Relaxed crystal structures

Fe3NiAs4 (Pmc21), relaxed in r2SCAN:
{"group": "Pmc2_1", "cell": {"a": 6.819, "b": 6.053, "c": 5.464}, "sites": [["Ni", "2a", 0, 0.9627, 0.003], ["Fe", "2b", 0.5, 0.9535, 0.005], ["Fe", "4c", 0.2464, 0.5489, 0.9975], ["As", "2a", 0, 0.327, 0.2075], ["As", "2b", 0.5, 0.3266, 0.2069], ["As", "4c", 0.2519, 0.1712, 0.7961]]}

Fe3NiSb4 (P63/mmc), relaxed in r2SCAN:
{"group": "P6_3/mmc", "cell": {"a": 8.075, "c": 5.089}, "sites": [["Ni", "2a", 0, 0, 0], ["Fe", "6g", 0.5, 0, 0], ["Sb", "2d", "1/3", "2/3", 0.75], ["Sb", "6h", 0.1639, 0.3278, 0.25]]}

Mn3Fe5As4 (P4mm), relaxed in r2SCAN:
{"group": "P4mm", "cell": {"a": 5.224, "c": 6.371}, "sites": [["Fe", "4d", 0.244, 0.244, 0], ["Fe", "1a", 0, 0, 0.292], ["Mn", "1b", 0.5, 0.5, 0.3437], ["Mn", "2c", 0.5, 0, 0.658], ["As", "1a", 0, 0, 0.7136], ["As", "1b", 0.5, 0.5, 0.7378], ["As", "2c", 0.5, 0, 0.2685]]}

Mn3Fe5As4 (Pm), relaxed in r2SCAN:
{"group": "Pm", "cell": {"a": 6.604, "b": 3.681, "c": 7.185, "beta": 88.7}, "sites": [["Fe", "1a", 0.143, 0, 0.561], ["Fe", "1a", 0.6364, 0, 0.9568], ["Fe", "1b", 0.9299, 0.5, 0.4358], ["Fe", "1b", 0.4128, 0.5, 0.0617], ["Fe", "1a", 0.0769, 0, 0.2032], ["Mn", "1a", 0.5881, 0, 0.3316], ["Mn", "1b", 0.9822, 0.5, 0.8278], ["Mn", "1b", 0.486, 0.5, 0.6822], ["As", "1a", 0.7748, 0, 0.6344], ["As", "1a", 0.2623, 0, 0.8835], ["As", "1b", 0.2975, 0.5, 0.378], ["As", "1b", 0.7905, 0.5, 0.1337]]}

Fe7ZnAs8 (Pbam), relaxed in r2SCAN:
{"group": "Pbam", "cell": {"a": 5.082, "b": 13.205, "c": 7.404}, "sites": [["Fe", "2a", 0, 0, 0], ["Fe", "2b", 0, 0, 0.5], ["Fe", "2c", 0, 0.5, 0], ["Fe", "8i", 0.0013, 0.2536, 0.2433], ["Zn", "2d", 0, 0.5, 0.5], ["As", "4g", 0.2411, 0.8371, 0], ["As", "4h", 0.2305, 0.8285, 0.5], ["As", "8i", 0.2393, 0.0886, 0.2441]]}

Fe3NiAs4 (P21/m), relaxed in r2SCAN:
{"group": "P2_1/m", "cell": {"a": 10.895, "b": 3.397, "c": 6.084, "beta": 89.79}, "sites": [["Ni", "2e", 0.0032, 0.25, 0.2167], ["Fe", "2e", 0.2481, 0.25, 0.2963], ["Fe", "2e", 0.5019, 0.25, 0.2042], ["Fe", "2e", 0.7543, 0.25, 0.2938], ["As", "2e", 0.103, 0.25, 0.5823], ["As", "2e", 0.3515, 0.25, 0.9251], ["As", "2e", 0.6044, 0.25, 0.5758], ["As", "2e", 0.8583, 0.25, 0.9226]]}

Fe3NiAs4 (Pmc21), relaxed in r2SCAN:
{"group": "Pmc2_1", "cell": {"a": 3.385, "b": 12.147, "c": 5.468}, "sites": [["Ni", "2a", 0, 0.231, 0.003], ["Fe", "2a", 0, 0.7275, 0.0032], ["Fe", "2b", 0.5, 0.0241, 0.9943], ["Fe", "2b", 0.5, 0.5244, 0.9986], ["As", "2a", 0, 0.911, 0.2049], ["As", "2a", 0, 0.4149, 0.2082], ["As", "2b", 0.5, 0.8341, 0.7911], ["As", "2b", 0.5, 0.3371, 0.796]]}

Fe3PdAs4 (P21/m), relaxed in r2SCAN:
{"group": "P2_1/m", "cell": {"a": 11.344, "b": 3.408, "c": 6.156, "beta": 89.91}, "sites": [["Pd", "2e", 0.0071, 0.25, 0.2048], ["Fe", "2e", 0.2582, 0.25, 0.2993], ["Fe", "2e", 0.5014, 0.25, 0.2058], ["Fe", "2e", 0.7458, 0.25, 0.2962], ["As", "2e", 0.1176, 0.25, 0.58], ["As", "2e", 0.3583, 0.25, 0.9237], ["As", "2e", 0.6003, 0.25, 0.5744], ["As", "2e", 0.8364, 0.25, 0.9256]]}

Fe4CoNiAs6 (P21/m), relaxed in r2SCAN:
{"group": "P2_1/m", "cell": {"a": 5.437, "b": 3.394, "c": 18.119, "beta": 89.98}, "sites": [["Ni", "2e", 0.0014, 0.25, 0.0676], ["Co", "2e", 0.4984, 0.25, 0.0952], ["Fe", "2e", 0.0045, 0.25, 0.401], ["Fe", "2e", 0.5046, 0.25, 0.4308], ["Fe", "2e", 0.005, 0.25, 0.7377], ["Fe", "2e", 0.5046, 0.25, 0.7689], ["As", "2e", 0.2071, 0.25, 0.1899], ["As", "2e", 0.7072, 0.25, 0.3065], ["As", "2e", 0.2063, 0.25, 0.5254], ["As", "2e", 0.7077, 0.25, 0.6427], ["As", "2e", 0.2129, 0.25, 0.8631], ["As", "2e", 0.7001, 0.25, 0.9735]]}

Fe3NiAs4 (P21/m), relaxed in r2SCAN:
{"group": "P2_1/m", "cell": {"a": 5.452, "b": 3.392, "c": 24.397, "beta": 89.94}, "sites": [["Ni", "2e", 0.0065, 0.25, 0.0562], ["Ni", "2e", 0.5045, 0.25, 0.0702], ["Fe", "2e", 0.0048, 0.25, 0.3017], ["Fe", "2e", 0.5049, 0.25, 0.324], ["Fe", "2e", 0.0044, 0.25, 0.5511], ["Fe", "2e", 0.5043, 0.25, 0.5737], ["Fe", "2e", 0.0035, 0.25, 0.8003], ["Fe", "2e", 0.5028, 0.25, 0.8248], ["As", "2e", 0.2086, 0.25, 0.1447], ["As", "2e", 0.708, 0.25, 0.2317], ["As", "2e", 0.2067, 0.25, 0.3941], ["As", "2e", 0.7066, 0.25, 0.4812], ["As", "2e", 0.2056, 0.25, 0.6436], ["As", "2e", 0.7066, 0.25, 0.7302], ["As", "2e", 0.2069, 0.25, 0.8944], ["As", "2e", 0.7205, 0.25, 0.9806]]}
